Relaxed surfaces of Cu5Pt3 (P63/mmc)

Miller indices refer to the conventional cell with roughly a = 5.3 Å, c = 8.5 Å. A slab's termination, or an adsorbate's site, needn't be the most stable one. Unless it was free, the lattice is the bulk crystal's, which may come from another functional.

A (0001) slab with CO added as an adsorbate (CCu10OPt6), relaxed in RPBE with the first 8 atoms held:
18
Lattice="5.4438 0 0 -2.7219 4.7145 0 0 0 20.7436" pbc="T T F"
Cu 1.321 0.763 5.884
Cu 4.123 0.763 5.884
Cu 0 3.143 5.881
Cu 2.722 3.189 5.884
Cu 0 0 8.035
Pt 2.722 0 8.035
Pt -1.361 2.357 8.035
Pt 1.361 2.357 8.035
Cu 0 1.553 10.204
Cu 2.722 1.572 10.225
Cu -1.377 3.939 10.204
Cu 1.378 3.939 10.204
Cu 0.001 0 12.334
Pt -1.333 2.374 12.403
Pt 1.334 2.373 12.403
Pt 0.001 4.683 12.403
C 2.725 1.571 13.757
O 2.724 1.572 14.95

A (0001) slab with CO added as an adsorbate (CCu10OPt6), relaxed in RPBE with the first 8 atoms held:
18
Lattice="5.4438 0 0 -2.7219 4.7145 0 0 0 20.7436" pbc="T T F"
Cu 1.321 0.763 5.884
Cu 4.123 0.763 5.884
Cu 0 3.143 5.881
Cu 2.722 3.189 5.884
Cu 0 0 8.035
Pt 2.722 0 8.035
Pt -1.361 2.357 8.035
Pt 1.361 2.357 8.035
Cu 0 1.557 10.212
Cu 2.722 1.572 10.199
Cu -1.374 3.936 10.212
Cu 1.374 3.936 10.212
Cu 0 0 12.343
Pt 2.722 0.03 12.403
Pt 1.387 2.343 12.403
Pt 4.057 2.343 12.404
C 0 3.143 13.762
O 0.001 3.143 14.955

A (0001) slab with CO added as an adsorbate (CCu10OPt6), relaxed in RPBE with the first 8 atoms held:
18
Lattice="5.4438 0 0 -2.7219 4.7145 0 0 0 20.7436" pbc="T T F"
Cu 1.321 0.763 5.884
Cu 4.123 0.763 5.884
Cu 0 3.143 5.881
Cu 2.722 3.189 5.884
Cu 0 0 8.035
Pt 2.722 0 8.035
Pt -1.361 2.357 8.035
Pt 1.361 2.357 8.035
Cu 2.722 1.509 10.225
Cu 0 1.552 10.185
Cu -1.334 3.961 10.22
Cu 1.334 3.96 10.221
Cu 0.001 0.034 12.315
Pt -1.358 2.394 12.304
Pt 1.359 2.392 12.305
Pt 2.724 0.04 12.578
C 2.726 0.023 14.444
O 2.726 0.002 15.601
